Relaxed point defects in LaIr4Sn3Sb9 (R3)

Each is one defect in a periodic cell, named by the atoms that it adds and removes. Nearby atoms may have rearranged, and its site needn't be the most stable one. Unless it was free, the lattice is the bulk crystal's, which may come from another functional.

La in place of one Sn atom (Ir16La5Sb36Sn11, charge +2, atomic moments summing to 0.6 μB), relaxed in r2SCAN+rVV10:
68
Lattice="6.5968 -3.8087 -10.7698 0 7.6173 -10.7698 6.5968 3.8087 10.7698" pbc="T T T"
Ir 6.565 3.822 -17.447
Sb 7.605 1.766 -16.175
Sb 9.892 4.558 -14.476
La 6.674 3.821 -13.658
Sn 8.804 1.303 -12.481
Sn 3.324 3.146 -12.549
Ir 3.291 5.778 -12.16
Ir 6.537 -0.009 -12.106
Ir 9.915 5.703 -12.118
Sb 5.36 1.962 -10.813
Sb 8.783 3.709 -10.84
Sb 5.592 5.842 -10.815
Sn 7.654 -0.581 -9.783
Sn 9.864 6.944 -9.787
La 2.686 4.674 -9.58
Ir 6.579 3.83 -9.41
Sb 3.284 0.735 -9.076
Sb 10.844 2.479 -9.086
Sb 2.145 7.513 -8.225
Sb 5.557 -1.805 -8.108
Sb 7.619 1.764 -8.073
Sb 7.839 5.748 -8.066
Sb 11.993 5.748 -8.147
Sb 4.796 3.791 -7.485
Sn 9.888 -0.666 -7.105
Ir 3.248 1.844 -6.729
Ir 9.867 1.955 -6.718
Ir 6.541 7.614 -6.734
Sb 5.549 0.586 -6.375
Sb 9.919 4.557 -6.417
Sb 4.275 6.327 -6.41
Sb 7.844 -1.867 -5.414
Sb 10.873 7.727 -5.391
La 6.915 3.82 -5.151
Sn 8.857 1.256 -4.381
Sn 3.28 3.142 -4.406
Sn 7.64 7.051 -4.41
Ir 6.557 -0.017 -4.03
Ir 9.89 5.68 -4.044
Ir 3.238 5.773 -4.045
Sb 4.323 -1.319 -3.741
Sb 12.147 4.407 -3.686
Sb 10.892 0.125 -2.669
Sb 1.23 1.943 -2.682
Sb 5.347 1.923 -2.734
Sb 8.887 3.678 -2.654
Sb 5.529 5.822 -2.733
Sb 7.629 9.395 -2.688
Sn 7.66 -0.585 -1.713
Ir 6.582 3.804 -1.341
Sb 3.268 0.729 -0.986
Sb 10.926 2.49 -0.971
Sb 5.536 8.194 -0.97
La 13.155 0.059 -0.135
Sb 7.611 1.762 0.009
Sb 4.283 3.939 -0.036
Sb 7.81 5.715 -0.03
Ir 3.33 1.929 1.342
Ir 9.873 1.953 1.351
Ir 6.515 7.542 1.355
Sb 5.543 0.624 1.712
La 6.616 3.847 2.521
Sn 8.818 1.303 3.682
Sn 7.594 6.976 3.726
Sb 5.365 1.957 5.332
Sb 8.787 3.683 5.357
Sb 5.544 5.799 5.367
Ir 6.572 3.815 6.796

La in place of one Sb atom (Ir16La5Sb35Sn12, charge +2, atomic moments summing to 1.3 μB), loosely relaxed in r2SCAN+rVV10:
68
Lattice="6.5968 -3.8087 -10.7698 0 7.6173 -10.7698 6.5968 3.8087 10.7698" pbc="T T T"
Ir 6.628 3.785 -17.461
Sb 7.853 5.717 -16.125
Sb 4.401 3.968 -15.995
Sb 5.579 0.57 -14.45
La 6.714 3.726 -13.625
Sn 8.83 1.281 -12.489
Sn 3.353 3.154 -12.507
Sn 7.686 6.993 -12.499
Ir 6.581 -0.042 -12.106
Ir 9.932 5.672 -12.104
Ir 3.254 5.744 -11.988
Sb 5.399 1.915 -10.81
Sb 8.82 3.674 -10.815
Sb 5.55 5.768 -10.78
Sn 7.675 -0.629 -9.778
Sn 9.898 6.909 -9.774
Sn 2.225 5.088 -9.66
Ir 6.606 3.794 -9.366
Sb 3.325 0.702 -9.078
Sb 10.896 2.506 -9.086
Sb 5.613 8.191 -9.054
Sb 5.607 -1.847 -8.105
Sb 7.659 1.748 -8.081
Sb 7.868 5.714 -8.067
Sb 11.987 5.731 -8.098
Sb 2.257 7.535 -8.102
Sb 4.326 3.898 -8.046
Sn 8.876 8.872 -7.07
Ir 3.368 1.876 -6.714
Ir 9.906 1.942 -6.731
Ir 6.588 7.558 -6.709
Sb 5.61 0.586 -6.392
Sb 9.929 4.536 -6.374
Sb 4.333 6.29 -6.385
La 6.657 3.849 -5.53
Sb 1.053 5.539 -5.394
Sn 8.906 1.342 -4.382
Sn 3.316 3.116 -4.402
Sn 7.703 6.993 -4.401
Ir 6.639 0.016 -4.029
Ir 3.301 5.736 -4.039
Ir 9.936 5.657 -4.037
La 3.93 -0.814 -3.816
Sb 3.332 8.325 -3.689
Sb 10.907 0.1 -2.665
Sb 1.263 1.902 -2.681
Sb 5.45 1.973 -2.738
Sb 8.847 3.704 -2.693
Sb 5.597 5.794 -2.741
Sb 7.627 9.34 -2.656
Ir 6.612 3.812 -1.276
Sb 10.933 2.485 -0.993
Sb 5.555 8.167 -0.98
Sb 3.259 0.725 -0.92
La 13.099 -0.018 -0.12
Sb 4.265 3.937 -0.057
Sb 7.673 1.726 -0.003
Sb 7.896 5.758 -0.02
Ir 3.383 1.906 1.369
Ir 9.931 1.913 1.358
Ir 6.566 7.568 1.353
La 6.448 3.838 2.283
Sn 3.326 3.122 3.71
Sn 7.654 6.98 3.688
Sb 8.353 3.777 4.86
Sb 5.394 1.909 5.355
Sb 5.582 5.801 5.369
Ir 6.592 3.784 6.83

La in place of one Sb atom (Ir16La5Sb35Sn12, charge +6), relaxed in r2SCAN+rVV10:
68
Lattice="6.5968 -3.8087 -10.7698 0 7.6173 -10.7698 6.5968 3.8087 10.7698" pbc="T T T"
Ir 6.658 3.79 -17.5
Sb 7.858 5.67 -16.121
Sb 5.575 0.592 -14.45
La 6.878 3.762 -13.312
Sn 3.334 3.105 -12.479
Ir 6.582 -0.023 -12.121
Ir 9.93 5.668 -12.131
Ir 3.284 5.757 -12.1
Sb 5.383 1.91 -10.8
Sb 8.854 3.701 -10.771
Sb 5.578 5.791 -10.794
Sn 7.701 -0.587 -9.804
Sn 2.225 5.043 -9.806
Sn 9.898 6.914 -9.807
Ir 6.593 3.8 -9.389
Sb 3.295 0.714 -9.077
Sb 10.886 2.524 -9.092
Sb 5.59 8.191 -9.096
Sb 12.015 5.734 -8.155
Sb 5.603 -1.819 -8.116
Sb 7.637 1.752 -8.093
Sb 4.294 3.913 -8.097
Sb 7.843 5.726 -8.097
Sb 2.315 7.496 -8.135
Sn 9.857 -0.707 -7.07
Sn 1.094 3.2 -7.083
Ir 3.354 1.861 -6.734
Ir 9.904 1.925 -6.745
Ir 6.577 7.57 -6.729
Sb 5.588 0.56 -6.408
Sb 9.883 4.496 -6.413
Sb 4.345 6.276 -6.379
La 6.613 3.771 -5.552
La 10.767 7.715 -5.528
Sb 1.075 5.565 -5.39
Sn 8.864 1.247 -4.424
Sn 3.309 3.122 -4.425
Sn 7.612 6.974 -4.367
Ir 6.581 -0.044 -4.049
Ir 9.902 5.63 -4.038
Ir 3.305 5.745 -4.03
Sb 3.363 8.336 -3.703
Sb 4.305 -1.057 -3.531
Sb 10.899 0.104 -2.697
Sb 1.255 1.932 -2.708
Sb 5.4 1.947 -2.738
Sb 8.813 3.636 -2.677
Sb 5.565 5.776 -2.71
Sb 7.624 9.363 -2.689
Sn 7.684 -0.593 -1.711
Sn 2.291 5.054 -1.683
Ir 6.611 3.809 -1.298
Sb 3.3 0.766 -0.986
Sb 10.948 2.486 -1.006
Sb 5.571 8.184 -0.999
Sb 7.654 1.759 -0.014
Sb 4.321 3.912 0.001
Sb 7.859 5.725 0.017
Ir 9.938 1.921 1.322
Ir 3.355 1.892 1.372
Ir 6.554 7.563 1.363
La 6.36 4.002 2.592
Sn 8.496 1.541 3.412
Sb 5.412 1.929 5.337
Sb 8.833 3.684 5.343
Sb 5.578 5.811 5.378
Ir 6.606 3.798 6.774
La 6.61 3.839 10.607

La in place of one Sb atom (Ir16La5Sb35Sn12, charge -2), loosely relaxed in r2SCAN+rVV10:
68
Lattice="6.5968 -3.8087 -10.7698 0 7.6173 -10.7698 6.5968 3.8087 10.7698" pbc="T T T"
Ir 6.624 3.802 -17.454
Sb 4.366 3.998 -16.028
Sb 5.589 0.604 -14.43
La 6.538 3.946 -13.679
Sn 8.776 1.337 -12.517
Sn 3.353 3.163 -12.49
Sn 7.673 6.988 -12.492
Ir 6.588 -0.051 -12.094
Ir 9.938 5.673 -12.099
Ir 3.254 5.724 -11.993
Sb 5.391 1.923 -10.815
Sb 8.809 3.682 -10.826
Sb 5.586 5.769 -10.826
Sn 7.688 -0.644 -9.782
Sn 9.914 6.915 -9.771
Sn 2.24 5.072 -9.688
Ir 6.613 3.793 -9.369
Sb 3.307 0.718 -9.06
Sb 10.887 2.489 -9.104
Sb 5.598 8.156 -9.054
Sb 5.616 -1.852 -8.121
Sb 7.679 1.736 -8.092
Sb 7.866 5.715 -8.057
Sb 12.001 5.734 -8.087
Sb 2.266 7.492 -8.082
Sb 4.352 3.917 -8.031
Sn 1.094 3.177 -7.074
Sn 8.879 8.889 -7.047
Ir 3.407 1.899 -6.701
Ir 9.934 1.946 -6.731
Ir 6.595 7.572 -6.7
Sb 5.62 0.565 -6.362
Sb 9.935 4.537 -6.359
Sb 4.364 6.268 -6.366
La 6.709 3.718 -5.504
Sb 7.856 -1.873 -5.366
Sb 1.044 5.562 -5.365
Sn 8.922 1.317 -4.378
Sn 3.348 3.111 -4.388
Sn 7.69 6.973 -4.395
Ir 6.681 0.026 -4.049
Ir 3.317 5.737 -4.03
Ir 9.935 5.674 -4.022
La 3.807 -0.735 -3.921
Sb 3.309 8.331 -3.682
Sb 1.284 1.89 -2.661
Sb 5.461 1.921 -2.736
Sb 8.859 3.695 -2.693
Sb 5.607 5.789 -2.731
Sb 7.665 9.338 -2.66
Sb 10.926 0.111 -2.635
Ir 6.602 3.798 -1.273
Sb 10.948 2.474 -0.973
Sb 5.571 8.176 -0.961
Sb 3.303 0.674 -0.927
Sb 4.219 3.926 -0.11
La 6.629 11.351 -0.097
Sb 7.667 1.721 0.01
Sb 7.881 5.735 0.006
Ir 3.381 1.897 1.368
Ir 9.925 1.919 1.368
Ir 6.56 7.553 1.386
La 6.322 3.766 2.236
Sn 3.313 3.116 3.71
Sb 8.235 3.825 4.728
Sb 5.397 1.925 5.369
Sb 5.608 5.813 5.383
Ir 6.603 3.786 6.861

La in place of one Sb atom (Ir16La5Sb35Sn12, charge +3, atomic moments summing to 0.7 μB), relaxed in r2SCAN+rVV10:
68
Lattice="6.5968 -3.8087 -10.7698 0 7.6173 -10.7698 6.5968 3.8087 10.7698" pbc="T T T"
Ir 6.617 3.787 -17.452
Sb 7.857 5.717 -16.118
Sb 4.392 3.97 -15.981
La 6.716 3.659 -13.597
Sn 3.349 3.146 -12.521
Sn 7.689 6.989 -12.486
Ir 6.576 -0.038 -12.111
Ir 9.935 5.67 -12.1
Ir 3.25 5.743 -12.009
Sb 5.393 1.914 -10.81
Sb 8.826 3.672 -10.813
Sb 5.547 5.767 -10.786
Sn 7.664 -0.636 -9.785
Sn 9.902 6.913 -9.773
Sn 2.22 5.101 -9.655
Ir 6.602 3.797 -9.373
Sb 3.322 0.703 -9.078
Sb 10.904 2.513 -9.083
Sb 5.606 8.193 -9.052
Sb 5.601 -1.842 -8.098
Sb 7.659 1.75 -8.101
Sb 4.322 3.904 -8.053
Sb 7.865 5.717 -8.075
Sb 11.985 5.731 -8.099
Sb 2.245 7.544 -8.099
Sn 8.874 8.868 -7.069
Ir 3.361 1.875 -6.717
Ir 9.894 1.938 -6.742
Ir 6.582 7.557 -6.712
Sb 5.614 0.601 -6.413
Sb 9.922 4.53 -6.387
Sb 4.322 6.299 -6.386
La 6.635 3.869 -5.559
Sb 1.05 5.538 -5.397
Sn 8.945 1.355 -4.38
Sn 3.304 3.116 -4.405
Sn 7.698 6.988 -4.404
Ir 6.651 0.037 -4.027
Ir 9.929 5.641 -4.046
Ir 3.297 5.735 -4.039
La 4.026 -0.81 -3.793
Sb 12.169 4.366 -3.69
Sb 3.327 8.324 -3.685
Sb 10.905 0.091 -2.659
Sb 1.254 1.905 -2.686
Sb 5.44 1.999 -2.721
Sb 8.837 3.706 -2.679
Sb 5.594 5.793 -2.739
Sb 7.629 9.341 -2.678
Sn 2.246 5.076 -1.71
Ir 6.61 3.818 -1.264
Sb 10.931 2.481 -0.989
Sb 5.559 8.167 -0.988
Sb 3.253 0.732 -0.924
La 13.101 -0.035 -0.129
Sb 7.669 1.724 0.006
Sb 4.274 3.936 -0.036
Sb 7.901 5.768 -0.024
Ir 6.57 7.575 1.346
Ir 3.375 1.9 1.365
Ir 9.929 1.917 1.362
La 6.492 3.845 2.306
Sn 3.324 3.12 3.703
Sn 7.653 6.986 3.682
Sb 8.386 3.763 4.907
Sb 5.389 1.909 5.352
Sb 5.576 5.793 5.358
Ir 6.579 3.786 6.827

La in place of one Sb atom (Ir16La5Sb35Sn12, charge -1, atomic moments summing to 0.6 μB), relaxed in r2SCAN+rVV10:
68
Lattice="6.5968 -3.8087 -10.7698 0 7.6173 -10.7698 6.5968 3.8087 10.7698" pbc="T T T"
Ir 6.629 3.794 -17.461
Sb 4.38 4.004 -16.012
Sb 5.592 0.595 -14.434
La 6.594 3.898 -13.686
Sn 8.786 1.325 -12.513
Sn 3.355 3.149 -12.488
Sn 7.679 6.993 -12.502
Ir 6.589 -0.053 -12.094
Ir 9.934 5.672 -12.102
Ir 3.263 5.724 -11.989
Sb 5.396 1.916 -10.807
Sb 8.812 3.678 -10.821
Sb 5.579 5.766 -10.801
Sn 7.691 -0.636 -9.778
Sn 9.905 6.911 -9.772
Sn 2.231 5.082 -9.682
Ir 6.615 3.791 -9.358
Sb 3.316 0.711 -9.061
Sb 10.888 2.494 -9.097
Sb 5.609 8.165 -9.055
Sb 5.618 -1.853 -8.118
Sb 7.67 1.736 -8.076
Sb 7.873 5.712 -8.054
Sb 11.994 5.733 -8.092
Sb 2.265 7.507 -8.093
Sb 4.34 3.911 -8.039
Sn 1.084 3.162 -7.077
Sn 8.889 8.879 -7.047
Ir 3.405 1.896 -6.704
Ir 9.929 1.942 -6.728
Ir 6.598 7.566 -6.702
Sb 5.614 0.562 -6.362
Sb 9.939 4.533 -6.358
Sb 4.356 6.276 -6.374
La 6.692 3.763 -5.507
Sb 7.853 -1.881 -5.367
Sb 1.049 5.55 -5.377
Sn 8.908 1.322 -4.38
Sn 3.344 3.111 -4.393
Sn 7.698 6.981 -4.396
Ir 6.668 0.018 -4.042
Ir 3.315 5.737 -4.034
Ir 9.94 5.674 -4.024
La 3.793 -0.725 -3.9
Sb 3.32 8.33 -3.688
Sb 1.283 1.891 -2.665
Sb 5.467 1.929 -2.742
Sb 8.858 3.7 -2.701
Sb 5.606 5.791 -2.735
Sb 10.919 0.11 -2.648
Sb 7.646 9.334 -2.648
Ir 6.608 3.801 -1.281
Sb 10.942 2.48 -0.983
Sb 5.562 8.173 -0.965
Sb 3.285 0.687 -0.913
Sb 4.231 3.929 -0.104
Sb 7.672 1.725 0.006
Sb 7.888 5.735 0.004
Ir 3.388 1.904 1.374
Ir 9.932 1.914 1.363
Ir 6.564 7.557 1.373
La 6.329 3.783 2.243
Sn 3.32 3.116 3.719
Sb 8.245 3.81 4.733
Sb 5.404 1.921 5.367
Sb 5.604 5.805 5.384
Ir 6.605 3.782 6.863
La 6.567 3.778 10.661

Ir in place of one La atom (Ir17La3Sb36Sn12, charge -2), loosely relaxed in r2SCAN+rVV10:
68
Lattice="6.5968 -3.8087 -10.7698 0 7.6173 -10.7698 6.5968 3.8087 10.7698" pbc="T T T"
Ir 6.635 3.833 -17.595
Sb 7.79 5.68 -16.072
Sb 4.836 3.763 -15.633
Ir 7.122 2.972 -14.654
Sb 9.801 4.497 -14.398
Sb 4.383 6.266 -14.398
Sb 5.597 0.869 -14.227
Sn 8.463 1.587 -12.68
Sn 3.369 3.155 -12.466
Sn 7.637 6.902 -12.512
Ir 9.953 5.71 -12.089
Ir 3.263 5.776 -12.074
Ir 6.531 -0.105 -12.007
Sb 5.377 1.943 -10.789
Sb 8.755 3.726 -10.845
Sb 5.586 5.765 -10.837
Sn 2.213 5.101 -9.764
Sn 9.885 6.938 -9.772
Sn 7.696 -0.601 -9.741
Ir 6.577 3.822 -9.332
Sb 3.286 0.74 -9.067
Sb 10.846 2.51 -9.121
Sb 5.589 8.177 -9.106
Sb 2.285 7.54 -8.186
Sb 5.56 -1.8 -8.085
Sb 7.853 5.744 -8.057
Sb 11.966 5.739 -8.122
Sb 7.63 1.777 -8.047
Sb 4.293 3.933 -8.047
Sn 9.857 -0.682 -7.024
Ir 3.358 1.879 -6.698
Ir 9.896 1.967 -6.712
Ir 6.606 7.651 -6.731
Sb 5.579 0.602 -6.36
Sb 4.388 6.337 -6.425
Sb 9.897 4.555 -6.345
Sb 1.337 5.493 -5.841
La 6.593 3.819 -5.491
Sb 2.266 -0.128 -5.361
Sn 8.838 1.317 -4.382
Sn 3.297 3.125 -4.375
Sn 7.68 7.051 -4.399
Ir 3.354 5.741 -4.103
Ir 6.571 0.021 -4.035
Ir 9.841 5.657 -4.007
Sb 10.894 0.122 -2.675
Sb 5.378 1.945 -2.716
Sb 8.795 3.68 -2.717
Sb 5.572 5.816 -2.73
Sb 7.628 9.387 -2.654
Sb 1.248 1.953 -2.642
Ir 6.584 3.819 -1.284
Sb 3.296 0.747 -0.962
Sb 10.889 2.465 -0.979
Sb 5.569 8.216 -0.973
La 13.154 0.051 -0.122
Sb 4.182 4.004 -0.105
Sb 7.627 1.731 -0.033
Sb 7.864 5.738 0.004
Ir 3.395 1.947 1.375
Ir 9.869 1.937 1.371
Ir 6.542 7.578 1.354
La 6.283 3.789 2.373
Sn 8.699 1.473 3.624
Sn 7.617 6.779 3.606
Sb 5.37 1.96 5.383
Sb 5.595 5.866 5.404
Ir 6.608 3.827 6.827

Ir in place of one La atom (Ir17La3Sb36Sn12, charge -4), relaxed in r2SCAN+rVV10:
68
Lattice="6.5968 -3.8087 -10.7698 0 7.6173 -10.7698 6.5968 3.8087 10.7698" pbc="T T T"
Ir 6.593 3.787 -17.566
Sb 7.627 1.84 -16.054
Sb 7.472 5.316 -15.568
Ir 5.808 3.587 -14.546
Sb 5.644 0.78 -14.35
Sb 9.892 4.497 -14.39
Sb 4.501 6.039 -14.37
Sn 3.804 3.291 -12.667
Sn 8.742 1.4 -12.529
Sn 7.655 6.914 -12.467
Ir 6.589 -0.075 -12.064
Ir 9.982 5.714 -12.062
Ir 3.272 5.801 -12.041
Sb 8.778 3.714 -10.854
Sb 5.455 1.951 -10.822
Sb 5.61 5.793 -10.801
Sn 7.689 -0.613 -9.757
Sn 2.238 5.1 -9.753
Sn 9.915 6.958 -9.753
Ir 6.619 3.812 -9.326
Sb 3.351 0.774 -9.104
Sb 10.896 2.487 -9.111
Sb 5.604 8.203 -9.073
Sb 12.002 5.706 -8.157
Sb 5.602 -1.799 -8.11
Sb 4.314 3.923 -8.06
Sb 2.247 7.523 -8.085
Sb 7.63 1.747 -8.038
Sb 7.874 5.736 -8.039
Sn 1.077 3.236 -7.021
Ir 3.355 1.892 -6.72
Ir 9.91 1.89 -6.729
Ir 6.567 7.576 -6.697
Sb 9.937 4.489 -6.388
Sb 4.343 6.286 -6.387
Sb 5.57 0.576 -6.32
Sb 10.733 7.666 -5.658
La 6.59 3.816 -5.511
Sn 8.843 1.26 -4.397
Sn 3.316 3.121 -4.397
Sn 7.68 7.02 -4.373
Ir 9.901 5.67 -4.077
Ir 6.575 0.028 -3.996
Ir 3.364 5.724 -4.042
Sb 10.898 0.122 -2.665
Sb 1.261 1.927 -2.678
Sb 5.391 1.94 -2.722
Sb 8.84 3.703 -2.748
Sb 5.623 5.809 -2.717
Sb 7.675 9.379 -2.651
Ir 6.618 3.818 -1.29
Sb 3.308 0.745 -0.978
Sb 10.926 2.486 -0.999
Sb 5.608 8.213 -0.954
Sb 7.968 5.8 -0.078
Sb 7.641 1.748 -0.01
Sb 4.281 3.951 -0.04
Ir 9.903 1.97 1.346
Ir 3.36 1.901 1.369
Ir 6.589 7.542 1.375
La 6.717 4.037 2.407
Sn 8.691 1.445 3.619
Sn 3.52 3.159 3.619
Sb 5.373 1.913 5.398
Sb 8.828 3.682 5.363
Sb 5.622 5.811 5.374
Ir 6.594 3.797 6.831
La 6.597 3.857 10.603

Ir in place of one Sn atom (Ir17La4Sb36Sn11, charge +1), relaxed in r2SCAN+rVV10:
68
Lattice="6.5968 -3.8087 -10.7698 0 7.6173 -10.7698 6.5968 3.8087 10.7698" pbc="T T T"
Ir 6.592 3.782 -17.457
Sb 4.32 3.939 -16.112
Sb 9.9 4.553 -14.463
Sb 5.559 0.586 -14.44
Sb 4.31 6.283 -14.382
La 6.713 3.762 -13.594
Sn 3.305 3.138 -12.453
Sn 7.635 7.008 -12.466
Sn 8.837 1.29 -12.434
Ir 6.559 -0.021 -12.103
Ir 9.895 5.697 -12.106
Ir 3.172 5.767 -12.005
Sb 5.386 1.938 -10.807
Sb 8.817 3.7 -10.784
Sb 5.516 5.802 -10.752
Sn 7.653 -0.654 -9.787
Sn 9.886 6.949 -9.787
Ir 2.365 5.09 -9.635
Ir 6.57 3.815 -9.352
Sb 3.316 0.722 -9.059
Sb 5.562 8.211 -9.035
Sb 2.256 7.29 -8.212
Sb 5.585 -1.839 -8.118
Sb 7.634 1.734 -8.087
Sb 4.215 3.993 -8.11
Sb 7.845 5.74 -8.06
Sb 11.962 5.774 -8.129
Sn 1.087 3.245 -7.099
Sn 8.854 8.914 -7.053
Ir 3.331 1.904 -6.732
Ir 9.893 1.946 -6.735
Ir 6.576 7.6 -6.7
Sb 5.563 0.576 -6.371
Sb 9.899 4.538 -6.368
Sb 4.338 6.302 -6.341
La 6.625 3.77 -5.598
Sb 7.846 -1.892 -5.405
Sb 1.033 5.564 -5.364
Sn 8.823 1.299 -4.4
Sn 3.321 3.141 -4.399
Sn 7.654 6.982 -4.388
Ir 6.556 -0.037 -4.018
Ir 9.927 5.698 -4.021
Ir 3.279 5.763 -4.002
Sb 10.882 0.133 -2.678
Sb 1.246 1.947 -2.697
Sb 5.395 1.943 -2.727
Sb 8.811 3.699 -2.717
Sb 5.577 5.791 -2.711
Sb 7.583 9.367 -2.704
Ir 6.591 3.815 -1.257
Sb 3.283 0.749 -1.007
Sb 10.912 2.492 -0.985
Sb 5.539 8.208 -1.01
Sb 7.617 1.753 0.026
Sb 4.301 3.93 0.046
Sb 7.872 5.768 0.016
Ir 3.317 1.84 1.344
Ir 6.643 7.705 1.326
Ir 9.878 1.947 1.366
Sb 4.369 6.349 1.707
La 6.677 3.822 2.534
Sn 3.305 3.125 3.65
Sb 5.388 1.954 5.334
Sb 5.578 5.812 5.338
Sb 8.841 3.707 5.376
Ir 6.587 3.827 6.779
La 6.633 3.761 10.558

Ir in place of one Sn atom (Ir17La4Sb36Sn11, charge -1), relaxed in r2SCAN+rVV10:
68
Lattice="6.5968 -3.8087 -10.7698 0 7.6173 -10.7698 6.5968 3.8087 10.7698" pbc="T T T"
Ir 6.605 3.777 -17.496
Sb 4.333 3.94 -16.153
Sb 5.557 0.612 -14.457
Sb 9.886 4.551 -14.464
Sb 4.333 6.294 -14.483
La 6.696 3.801 -13.569
Sn 3.285 3.195 -12.475
Sn 7.612 7.009 -12.467
Sn 8.843 1.307 -12.431
Ir 3.196 5.85 -12.197
Ir 6.553 0.025 -12.125
Ir 9.874 5.69 -12.111
Sb 5.362 1.963 -10.823
Sb 8.797 3.702 -10.771
La 0.299 7.123 -10.756
Sb 5.395 5.803 -10.707
Sn 7.636 -0.686 -9.833
Ir 2.511 5.227 -9.816
Sn 9.904 6.965 -9.801
Ir 6.533 3.809 -9.34
Sb 3.299 0.739 -9.066
Sb 5.586 -1.854 -8.163
Sb 2.322 7.287 -8.195
Sb 7.627 1.721 -8.113
Sb 4.144 3.969 -8.104
Sb 7.829 5.749 -8.082
Sb 11.933 5.741 -8.096
Sn 1.111 3.267 -7.129
Sn 8.835 8.915 -7.067
Ir 3.336 1.891 -6.714
Ir 9.881 1.95 -6.737
Ir 6.563 7.603 -6.715
Sb 5.563 0.552 -6.401
Sb 9.852 4.536 -6.362
Sb 4.348 6.285 -6.341
La 6.512 3.721 -5.676
Sb 7.848 -1.894 -5.424
Sb 1.039 5.578 -5.373
Sn 8.846 1.311 -4.378
Sn 3.271 3.131 -4.385
Sn 7.642 6.964 -4.413
Ir 6.57 -0.02 -4.046
Ir 9.929 5.718 -4.031
Ir 3.282 5.767 -4.007
Sb 5.414 1.971 -2.758
Sb 7.577 9.357 -2.775
Sb 1.204 1.94 -2.684
Sb 8.834 3.705 -2.708
Sb 5.585 5.791 -2.724
Sb 10.907 0.132 -2.648
Ir 6.6 3.836 -1.261
Sb 3.301 0.803 -1.073
Sb 10.94 2.474 -0.98
Sb 5.524 8.185 -1.008
Sb 7.61 1.771 0.021
Sb 7.862 5.8 0.031
Sb 4.314 3.943 0.05
Ir 3.313 1.85 1.32
Ir 9.86 1.963 1.363
Ir 6.609 7.68 1.351
Sb 5.569 0.628 1.717
Sb 4.362 6.338 1.709
La 6.694 3.856 2.611
Sn 3.289 3.13 3.627
Sb 5.36 1.951 5.319
Sb 5.582 5.825 5.323
Sb 8.823 3.702 5.352
Ir 6.565 3.827 6.746

Ir in place of one Sn atom (Ir17La4Sb36Sn11, charge -3), loosely relaxed in r2SCAN+rVV10:
68
Lattice="6.5968 -3.8087 -10.7698 0 7.6173 -10.7698 6.5968 3.8087 10.7698" pbc="T T T"
Ir 6.592 3.792 -17.46
Sb 7.63 1.788 -16.11
Sb 4.32 3.948 -16.122
Sb 4.339 6.305 -14.464
Sb 5.573 0.613 -14.442
Sb 9.897 4.534 -14.449
La 6.633 3.848 -13.473
Sn 8.85 1.302 -12.446
Sn 3.296 3.193 -12.446
Sn 7.628 7.013 -12.438
Ir 6.567 0.01 -12.112
Ir 9.9 5.695 -12.113
Ir 3.309 5.814 -12.132
Sb 5.379 1.952 -10.807
Sb 8.808 3.697 -10.798
La 0.348 7.112 -10.796
Sb 5.499 5.81 -10.724
Sn 7.637 -0.698 -9.816
Sn 9.934 6.964 -9.801
Ir 2.152 5.275 -9.713
Ir 6.593 3.798 -9.343
Sb 3.291 0.743 -9.052
Sb 10.889 2.488 -9.065
Sb 4.144 3.977 -8.253
Sb 2.27 7.323 -8.166
Sb 5.587 -1.853 -8.145
Sb 7.641 1.707 -8.106
Sb 7.856 5.745 -8.076
Sb 11.919 5.727 -8.066
Sn 1.179 3.351 -7.157
Ir 3.369 1.91 -6.715
Ir 9.885 1.93 -6.718
Ir 6.568 7.579 -6.704
Sb 5.573 0.551 -6.387
Sb 4.328 6.259 -6.392
Sb 9.847 4.521 -6.33
La 6.439 3.733 -5.774
Sb 7.852 -1.901 -5.383
Sn 8.855 1.315 -4.36
Sn 3.283 3.122 -4.378
Sn 7.655 6.963 -4.395
Ir 6.583 -0.016 -4.03
Ir 3.3 5.75 -4.018
Ir 9.942 5.716 -4.002
Sb 10.921 0.125 -2.652
Sb 1.225 1.919 -2.662
Sb 5.423 1.975 -2.746
Sb 8.839 3.699 -2.686
Sb 5.597 5.792 -2.723
Sb 7.654 9.361 -2.736
Ir 6.603 3.838 -1.245
Sb 3.331 0.769 -1.031
Sb 10.946 2.463 -0.975
Sb 5.533 8.174 -0.984
Sb 7.614 1.776 0.042
Sb 7.849 5.814 0.047
Sb 4.307 3.919 0.057
Ir 3.309 1.843 1.342
Ir 9.865 1.962 1.378
Ir 6.487 7.593 1.402
Sb 5.573 0.631 1.741
La 6.633 3.984 2.62
Sn 8.821 1.313 3.712
Sn 3.297 3.108 3.659
Sb 5.384 1.939 5.331
Sb 8.834 3.712 5.348
Sb 5.611 5.829 5.325
Ir 6.592 3.818 6.757
